Relaxed surfaces of Al7Ru5Zn (I4mm)

Miller indices refer to the conventional cell with roughly a = 3.1 Å, c = 36.8 Å. A slab's termination, or an adsorbate's site, needn't be the most stable one. Unless it was free, the lattice is the bulk crystal's, which may come from another functional.

A (001) slab (Al7Ru5Zn), relaxed in PBEsol with the first 7 atoms held:
13
Lattice="3.0748 0 0 0 3.0748 0 0 0 31.3988" pbc="T T F"
Al 1.537 1.537 11.52
Ru 0 0 12.777
Al 1.537 1.537 14.282
Ru 0 0 15.788
Al 1.537 1.537 17.044
Al 0 0 18.637
Ru 1.537 1.537 19.887
Zn 0 0 7.288
Ru 1.537 1.537 8.702
Al 0 0 9.936
Al 0 0 21.377
Ru 1.537 1.537 22.918
Al 0 0 24.097
